Relaxed structures from a DFT study of the aqueous equilibrium [Hg(H2O)6]²⁺ + SO4²⁻ ⇌ [Hg(SO4)(H2O)5] + H2O; ligand, in any protonation state: sulfate

They can include metastable forms and fragments. Learned potentials proposed many of the starting structures.

A dissolved species (10 H, 1 Hg, 9 O and 1 S atoms, singlet), relaxed in B3LYP-D4 in a continuum of water:
21
pbc="F F F"
Hg 0.126 0.518 0.191
O -1.793 -2.07 -3.1
S -1.109 -1.824 -1.826
O -0.901 -0.323 -1.68
O 0.225 -2.482 -1.796
O -1.928 -2.292 -0.676
O -1.287 -0.95 1.549
O 1.853 -1.206 -0.094
O 1.399 1.409 2.006
O -1.467 2.287 0.762
O 1.255 2.193 -1.2
H 1.345 -1.791 -0.721
H -1.459 2.954 0.055
H 1.41 1.81 -2.08
H -0.72 -1.492 2.12
H 0.833 1.481 2.794
H -1.583 -1.555 0.814
H 1.927 -1.713 0.73
H 2.142 2.355 -0.84
H 2.095 0.777 2.254
H -2.364 1.915 0.741

A dissolved species (8 H, 1 Hg, 8 O and 1 S atoms, singlet), relaxed in B3LYP-D4 in a continuum of water:
18
pbc="F F F"
Hg 0.029 0.367 -0.585
O -1.58 -0.554 0.657
S -1.205 -1.413 1.872
O -0.395 -2.558 1.387
O -0.401 -0.573 2.794
O -2.453 -1.858 2.493
O 1.485 1.554 -1.916
O 1.125 1.17 1.43
O -1.61 1.168 -2.169
O 1.102 -1.801 -0.711
H 2.036 -1.71 -0.461
H 0.619 0.607 2.075
H -1.57 2.139 -2.209
H 1.405 1.269 -2.844
H 0.653 -2.219 0.073
H 2.406 1.361 -1.665
H 0.849 2.084 1.605
H -2.497 0.967 -1.827

A dissolved species (6 H, 1 Hg, 7 O and 1 S atoms, singlet), relaxed in B3LYP-D4 in a continuum of water:
15
pbc="F F F"
Hg 0.314 0.609 -0.365
O 1.154 0.449 1.55
S 0.201 0.227 2.776
O -0.721 1.364 2.833
O 1.097 0.145 3.928
O -0.52 -1.043 2.541
O -0.535 1.54 -2.169
O 1.747 -0.643 -1.911
O -1.43 -1.136 -0.014
H -0.998 0.877 -2.714
H 2.05 -0.056 -2.624
H -1.15 -1.947 -0.468
H -1.204 2.213 -1.947
H 1.213 -1.321 -2.358
H -1.216 -1.279 0.942

A dissolved species (10 H, 1 Hg, 9 O and 1 S atoms, singlet), relaxed in B3LYP-D4 in a continuum of water:
21
pbc="F F F"
Hg 0.108 0.244 0.332
O 0.616 -2.03 -2.411
S 0.313 -0.647 -2.87
O 0.853 0.326 -1.831
O 0.968 -0.359 -4.15
O -1.159 -0.458 -2.962
O -0.733 -0.083 2.553
O 2.347 0.637 1.249
O -2.174 0.151 -0.557
O -0.135 2.668 0.583
O 0.448 -2.181 0.255
H 0.015 -0.247 3.152
H -1.128 0.747 2.87
H 2.695 -0.2 1.599
H 2.285 1.222 2.022
H -2.624 -0.62 -0.178
H -1.938 -0.11 -1.489
H 0.203 2.94 1.453
H -1.081 2.889 0.603
H 0.501 -2.274 -0.735
H -0.38 -2.615 0.514

A dissolved species (8 H, 1 Hg, 8 O and 1 S atoms, singlet), relaxed in B3LYP-D4 in a continuum of water:
18
pbc="F F F"
Hg 0.043 0.359 -0.595
O -1.582 -0.583 0.609
S -1.227 -1.423 1.842
O -0.376 -2.553 1.394
O -0.472 -0.557 2.782
O -2.483 -1.892 2.428
O 1.518 1.517 -1.932
O 1.082 1.184 1.44
O -1.59 1.226 -2.151
O 1.144 -1.799 -0.685
H 2.073 -1.694 -0.423
H 0.562 0.626 2.078
H -1.588 2.198 -2.117
H 1.453 1.204 -2.852
H 0.688 -2.213 0.096
H 2.435 1.335 -1.663
H 0.798 2.099 1.598
H -2.477 0.967 -1.849

A dissolved species (8 H, 1 Hg, 8 O and 1 S atoms, singlet), relaxed in B3LYP-D4 in a continuum of water:
18
pbc="F F F"
Hg 0.025 0.362 -0.587
O -1.567 -0.572 0.664
S -1.18 -1.416 1.885
O -0.352 -2.552 1.41
O -0.39 -0.556 2.801
O -2.421 -1.875 2.51
O 1.481 1.522 -1.945
O 1.122 1.186 1.418
O -1.638 1.2 -2.126
O 1.089 -1.812 -0.733
H 2.03 -1.725 -0.511
H 0.621 0.627 2.07
H -1.587 2.17 -2.167
H 1.386 1.233 -2.869
H 0.66 -2.224 0.065
H 2.402 1.319 -1.705
H 0.842 2.101 1.585
H -2.521 1.012 -1.763

A dissolved species with 12 outer waters (34 H, 1 Hg, 21 O and 1 S atoms, singlet), relaxed in B3LYP-D4 in a continuum of water:
57
pbc="F F F"
Hg 0.669 0.318 0.356
O -0.96 -1.845 -3.304
S -0.232 -1.836 -2.029
O 0.053 -0.378 -1.692
O 1.064 -2.547 -2.122
O -1.051 -2.395 -0.932
O -0.332 -0.89 2.252
O 2.136 -1.779 0.385
O 1.992 1.364 1.977
O -1.47 1.457 0.965
O 1.142 2.424 -0.916
H 1.996 -2.151 -0.511
H -1.566 2.236 0.368
H 1.181 2.218 -1.882
H -0.208 -0.309 3.023
H 1.331 1.559 2.688
H 0.146 -1.731 2.438
H 1.694 -2.413 0.999
H 2.02 2.769 -0.623
H 2.618 0.658 2.299
H -2.098 0.762 0.636
O -1.301 3.552 -0.79
H -0.332 3.343 -0.81
H -1.378 4.485 -0.541
O -1.508 -4.175 1.112
H -2.247 -3.645 1.492
H -1.293 -3.69 0.286
O 3.241 -0.949 -2.957
H 2.485 -1.516 -2.694
H 3.978 -1.266 -2.414
O -2.951 -0.606 -0.04
H -2.235 -1.245 -0.267
H -3.252 -0.316 -0.933
O 3.758 -0.605 2.324
H 3.699 -1.191 3.094
H 3.365 -1.117 1.584
O -3.209 -0.008 -2.778
H -2.807 0.878 -2.932
H -2.514 -0.64 -3.051
O -3.623 -2.499 1.944
H -3.538 -1.783 1.276
H -3.438 -2.066 2.792
O 0.81 -3.345 2.199
H -0.032 -3.775 1.885
H 1.188 -3.918 2.881
O 3.427 3.124 0.39
H 3.005 2.61 1.114
H 3.468 4.037 0.712
O -0.251 1.725 3.457
H -0.839 1.784 2.67
H -0.503 2.452 4.045
O -1.988 2.475 -3.21
H -1.838 2.966 -2.365
H -2.445 3.094 -3.799
O 0.68 1.592 -3.49
H 0.508 0.756 -3.004
H -0.216 1.989 -3.555
